Relaxed structures: Pmc21 ScAlN2(010) [wurtzite (10-10)] on P42/nmc ZrO2(001)

3 cells of ScAlN2(010) on 4 of ZrO2(001), with [001] along [110]; the film is strained by +3.1% and +2.1% in the plane and −2.5% along its normal. The learned potential PET-MAD placed the film on the substrate, for up to three pairs of terminations. DFT then relaxed up to 6 Å on each side of the interface, with the rest of the substrate held and the rest of the film rigid, and the same atoms of each slab alone.

The strained slab of Pmc21 ScAlN2(010) [wurtzite (10-10)] alone (24 Al, 48 N and 24 Sc atoms), relaxed in r2SCAN+rVV10:
96
Lattice="3.5958 3.5958 0 -7.1917 7.1917 0 0 0 34.56" pbc="T T F"
N -2.157 2.271 6.915
Sc -0.728 3.7 6.869
N -4.555 4.668 6.915
Sc -3.125 6.097 6.869
N -6.952 7.065 6.915
Sc -5.522 8.495 6.869
Al 2.282 4.313 7.683
Al -0.115 6.71 7.683
Al -2.512 9.108 7.683
N 0.917 2.948 7.803
N -1.48 5.345 7.803
N -3.878 7.742 7.803
N -0.884 1.147 9.486
N -3.282 3.544 9.486
N -5.679 5.941 9.486
Al 0.444 2.474 9.587
Al -1.954 4.871 9.587
Al -4.351 7.269 9.587
N -0.429 3.999 10.446
N -2.826 6.396 10.445
N -5.224 8.793 10.445
Sc 1.103 5.531 10.486
Sc -1.294 7.928 10.486
Sc -3.692 10.325 10.486
Sc -0.695 3.731 12.541
Sc -3.092 6.128 12.541
Sc -5.489 8.525 12.541
N 1.364 5.793 12.579
N -1.033 8.19 12.579
N -3.43 10.588 12.579
Al 2.249 4.276 13.461
Al -0.148 6.673 13.461
Al -2.545 9.07 13.461
N 0.917 2.944 13.574
N -1.48 5.342 13.574
N -3.878 7.739 13.574
N -0.881 1.147 15.215
N -3.278 3.544 15.215
N -5.675 5.941 15.215
Al 0.453 2.478 15.329
Al -1.945 4.875 15.329
Al -4.342 7.272 15.329
N -0.434 3.995 16.211
Sc 1.104 5.529 16.249
N -2.831 6.393 16.211
Sc -1.293 7.927 16.249
N -5.228 8.79 16.211
Sc -3.691 10.324 16.249
Sc -0.695 3.731 18.311
N 1.364 5.793 18.349
Sc -3.092 6.128 18.311
N -1.033 8.19 18.349
Sc -5.489 8.525 18.311
N -3.43 10.588 18.349
Al 2.249 4.276 19.231
Al -0.148 6.673 19.231
Al -2.545 9.07 19.231
N 0.917 2.944 19.344
N -1.48 5.342 19.344
N -3.878 7.739 19.344
N -0.881 1.147 20.985
N -3.278 3.544 20.985
N -5.675 5.941 20.985
Al 0.453 2.478 21.099
Al -1.945 4.875 21.099
Al -4.342 7.272 21.099
N -0.434 3.995 21.981
Sc 1.104 5.529 22.02
N -2.831 6.393 21.981
Sc -1.293 7.927 22.02
N -5.228 8.79 21.981
Sc -3.691 10.324 22.02
Sc -0.694 3.735 24.076
N 1.367 5.797 24.116
Sc -3.091 6.132 24.076
N -1.03 8.194 24.116
Sc -5.488 8.529 24.076
N -3.427 10.591 24.116
Al 2.248 4.281 24.965
Al -0.15 6.678 24.965
Al -2.547 9.075 24.965
N 0.922 2.955 25.075
N -1.475 5.352 25.075
N -3.873 7.75 25.075
N -0.871 1.159 26.742
N -3.268 3.556 26.742
N -5.666 5.953 26.742
Al 0.49 2.521 26.877
Al -1.907 4.918 26.877
Al -4.304 7.315 26.877
N -0.361 4.065 27.646
N -2.759 6.462 27.646
N -5.156 8.859 27.646
Sc 1.066 5.494 27.658
Sc -1.331 7.891 27.658
Sc -3.728 10.289 27.658
